Relaxed structures: Hf3In on amorphous SiO2

The learned potential PET-MAD made the oxide and the electrode by melting and quenching. DFT then relaxed the atoms toward forces of 0.1 eV/Å.

A periodic stack of oxide and electrode (Hf39In13O68Si34), relaxed in r2SCAN:
154
Lattice="10.5 0 0 0 10.5 0 0 0 26.5799" pbc="T T T"
O 6.868 7.677 0.1
O 2.233 7.446 0.258
O 5.183 5.536 0.462
Si 3.319 8.585 0.633
Si 4.962 3.981 0.869
O 9.098 4.115 0.958
O 6.45 3.37 1.056
Si 0.028 4.886 1.102
Si 5.831 6.889 1.079
O 4.605 7.909 1.343
O 1.293 3.911 1.354
O 7.838 9.781 1.393
O 2.728 9.674 1.652
Si 7.904 3.365 1.776
O 8.36 1.838 1.953
O 3.915 3.831 2.114
O 2.247 1.679 2.193
O 10.388 5.912 2.347
Si 2.387 3.278 2.359
O 6.65 6.465 2.413
Si 8.19 0.35 2.544
Si 2.591 0.241 2.844
O 7.671 4.12 3.198
O 9.578 10.397 3.192
O 7.052 0.372 3.686
O 3.938 0.457 3.718
Si 7.239 5.611 3.661
Si 10.147 6.475 3.842
O 1.997 3.702 3.864
O 0.028 8.028 3.867
O 1.512 10.19 3.905
Si 0.047 9.597 4.192
O 8.577 6.31 4.251
O 4.73 7.758 4.361
O 6.04 5.496 4.771
O 0.634 5.708 4.88
Si 1.913 4.74 5.081
O 3.313 5.579 5.119
Si 4.721 6.324 5.18
Si 6.809 0.413 5.282
Si 3.976 0.727 5.326
O 5.48 1.294 5.598
Si 5.019 8.661 5.705
O 6.468 9.365 5.742
O 10.091 9.825 5.73
O 2.777 1.643 5.803
O 0.141 1.858 5.969
O 3.89 9.747 6.036
O 8.087 0.99 6.06
Si 9.631 0.701 6.488
O 1.72 3.908 6.47
O 4.898 7.248 6.626
Si 1.563 2.211 6.781
In 4.765 3.866 7.976
O 9.718 0.566 8.107
In 9.745 5.493 8.137
Hf 4.166 6.644 8.601
In 1.331 7.643 8.729
Hf 1.9 4.058 8.834
In 6.702 2.41 9.314
Hf 6.95 5.385 9.293
Hf 1.03 1.156 9.369
Hf 8.815 7.847 9.63
In 3.375 9.484 9.781
Hf 8.682 0.382 9.959
Hf 3.879 1.914 10.098
Hf 9.551 3.524 10.378
Hf 5.899 7.696 10.856
Hf 4.253 4.888 10.969
Hf 0.786 5.972 11.167
Hf 0.452 9.158 11.324
Hf 5.737 0.21 11.63
In 1.734 3.081 11.755
Hf 8.33 6.097 11.866
Hf 7.217 3.01 12.159
Hf 3.148 7.602 12.275
Hf 8.226 9.061 12.521
Hf 2.737 0.158 12.579
Hf 9.877 1.223 12.585
Hf 4.467 2.592 13.281
Hf 5.561 5.663 13.268
Hf 9.756 4.214 13.498
Hf 0.277 7.165 13.728
Hf 2.607 5.198 13.842
Hf 5.636 8.544 14.083
Hf 6.886 0.86 14.184
Hf 1.613 2.208 14.765
Hf 0.635 9.937 14.813
Hf 8.094 6.644 14.928
In 6.838 3.767 15.178
Hf 3.819 0.319 15.336
Hf 2.88 7.926 15.473
Hf 9.301 2.099 15.727
Hf 8.124 9.416 15.757
Hf 0.778 4.62 16.036
Hf 3.794 3.559 16.214
In 5.281 6.198 16.192
Hf 10.476 7.565 16.919
In 6.16 1.516 17.058
Hf 5.346 9.055 17.093
In 8.687 4.571 17.438
In 10.044 0.004 17.607
Hf 1.319 2.228 17.763
In 2.727 6.04 17.751
In 7.449 7.271 18.002
Hf 2.409 9.809 17.976
O 10.089 7.45 19.079
O 2.568 0.801 19.444
Si 0.707 8.654 19.815
O 0.988 2.671 19.969
O 0.181 5.115 20.16
Si 10.133 6.583 20.49
O 10.017 9.595 20.545
Si 1.983 1.541 20.73
Si 0.172 3.729 20.931
O 9.183 3.241 21.145
O 0.809 7.504 21.115
O 8.719 6.493 21.253
O 3.04 2.454 21.563
O 1.019 0.769 21.794
O 6.714 2.817 21.809
Si 10.11 10.422 21.909
O 8.771 0.837 21.991
Si 8.262 2.336 22.108
O 6.47 7.605 22.202
O 0.961 3.798 22.345
O 3.656 7.674 22.332
O 3.283 5.03 22.451
Si 7.757 6.672 22.543
Si 2.553 3.597 22.624
O 7.143 5.261 23.013
Si 5.129 7.88 23.065
Si 6.787 3.711 23.212
Si 3.335 6.387 23.337
O 10.085 9.559 23.263
O 8.182 2.928 23.655
O 8.647 7.345 23.711
O 5.306 9.324 23.737
O 2.858 3.072 24.111
O 5.481 3.511 24.102
O 4.776 6.646 24.126
O 2.098 6.388 24.372
Si 9.488 8.56 24.379
O 4.471 1.098 24.642
Si 4.273 2.678 24.785
Si 4.893 10.118 25.081
O 0.247 8.017 25.208
O 8.525 9.324 25.427
Si 1.255 6.869 25.682
O 3.694 9.336 25.823
O 6.153 10.193 26.077
O 4.21 3.129 26.314
O 0.37 5.669 26.309
Si 7.366 9.228 26.541

A periodic stack of oxide and electrode (Hf39In13O68Si34), relaxed in r2SCAN:
154
Lattice="10.5 0 0 0 10.5 0 0 0 27.4392" pbc="T T T"
O 5.31 1.238 0.183
O 8.409 8.245 0.661
Si 9.814 7.437 0.888
Si 6.919 8.654 1.124
O 3.234 0.072 1.206
O 0.216 8.545 1.602
Si 5.906 1.084 1.675
O 10.012 6.096 1.824
O 6.705 10.175 1.763
O 6.539 2.51 2.23
O 6.643 7.479 2.177
O 2.135 5.835 2.45
O 1.125 0.224 2.457
O 4.295 4.163 2.548
Si 2.73 0.537 2.717
O 4.608 1.375 2.761
Si 0.584 5.491 2.906
Si 0.167 9.533 2.853
Si 5.186 2.933 3.113
O 0.497 3.876 3.066
Si 3.51 5.446 3.231
O 9.203 10.114 3.33
O 2.327 2.004 3.399
O 4.566 6.658 3.386
Si 6.095 7.131 3.623
O 3.228 9.904 3.813
Si 0.961 2.651 4.041
O 0.748 8.749 4.148
O 10.096 1.825 4.365
O 7.003 6.007 4.393
O 0.249 6.082 4.377
O 6.252 8.48 4.514
Si 9.135 0.552 4.683
O 5.434 3.215 4.663
O 3.057 5.119 4.731
O 7.584 0.94 5.07
Si 3.572 9.846 5.395
O 4.709 0.531 5.514
O 1.528 3.114 5.499
Si 0.637 9.148 5.706
O 9.896 10.194 5.868
Si 2.444 4.344 5.999
Si 7.37 5.897 5.99
Si 0.081 6.21 5.98
Si 6.255 0.765 6.059
Si 5.96 8.504 6.125
O 4.316 8.558 6.116
O 2.092 9.806 6.169
Si 5.399 3.496 6.276
O 8.986 5.826 6.261
O 0.342 7.75 6.485
O 6.51 4.649 6.588
O 3.853 3.852 6.741
O 1.311 5.344 6.687
O 6.692 7.197 6.725
O 6.566 9.847 6.803
O 6.04 2.133 6.914
In 9.335 3.15 8.855
Hf 2.382 9.091 9.211
In 4.306 0.795 9.598
Hf 7.56 5.256 9.847
Hf 1.043 1.349 10.018
In 7.816 8.368 10.071
In 4.324 5.012 10.188
Hf 8.345 0.836 10.448
Hf 1.053 4.367 10.368
Hf 4.904 7.974 10.357
Hf 0.036 9.366 11.137
Hf 6.097 2.907 11.505
Hf 2.23 7.004 11.452
Hf 3.02 2.631 11.739
In 9.74 6.494 11.672
Hf 9.031 3.611 11.967
Hf 5.769 10.348 11.966
Hf 2.704 10.041 12.107
Hf 6.633 6.304 12.347
Hf 0.406 1.298 13.005
Hf 8.279 8.738 13.246
Hf 7.897 1.11 13.382
Hf 4.093 4.94 13.412
Hf 1.105 4.715 13.522
Hf 4.297 8.068 13.454
Hf 0.782 8.101 13.901
Hf 4.533 1.647 14.176
Hf 6.774 3.982 14.309
Hf 9.053 6.117 14.706
Hf 9.58 3.1 15.025
Hf 6.253 9.76 15.231
In 2.497 9.999 15.237
Hf 5.993 6.685 15.295
Hf 1.933 2.475 15.497
Hf 9.515 10.394 15.72
Hf 2.863 6.591 15.782
Hf 7.05 1.797 16.33
Hf 4.49 3.974 16.328
Hf 0.639 4.97 16.755
In 8.187 7.925 16.915
Hf 7.731 4.792 17.063
Hf 0.712 8.073 17.21
Hf 4.259 1.039 17.291
Hf 4.227 8.62 17.336
In 9.601 2.367 17.835
In 1.392 0.382 17.916
In 5.275 6.101 18.296
Hf 6.964 10.173 18.419
In 2.502 3.275 18.485
In 5.994 2.954 18.806
In 9.589 5.939 19.018
Hf 2.433 6.322 18.959
Si 0.665 8.675 19.948
O 7.799 9.911 20.211
O 0.942 10.228 20.556
O 2.058 7.901 20.723
O 7.295 7.442 20.882
O 9.833 8.284 20.921
Si 8.284 8.736 21.184
O 3.153 5.78 21.3
O 5.718 5.311 21.509
O 4.709 7.795 21.666
O 1.574 1.915 21.809
Si 6.091 6.889 21.786
Si 3.139 7.372 21.803
Si 1.083 0.382 22.003
O 3.786 3.352 22.037
Si 4.281 4.874 22.114
Si 2.399 2.907 22.772
O 8.037 9.062 22.777
O 10.289 0.244 23.035
O 2.029 10.034 23.085
O 1.531 4.227 23.206
O 6.579 6.976 23.332
O 2.725 7.38 23.367
O 4.314 5.365 23.666
Si 7.377 8.219 23.99
O 2.768 2.148 24.149
Si 0.77 10.036 24.175
Si 3.477 6.477 24.51
O 10.442 5.829 24.61
Si 1.164 4.759 24.715
O 0.396 8.58 24.751
O 6.305 9.094 24.85
O 8.503 7.614 24.98
Si 10.052 7.279 25.27
O 0.985 0.618 25.378
O 2.387 5.634 25.356
Si 1.858 1.994 25.485
O 4.357 7.403 25.483
O 0.981 3.383 25.601
Si 5.147 8.747 25.935
O 4.07 9.953 26.145
O 2.881 1.805 26.714
O 10.323 7.077 26.847
Si 3.838 0.62 27.255
O 5.868 8.504 27.358
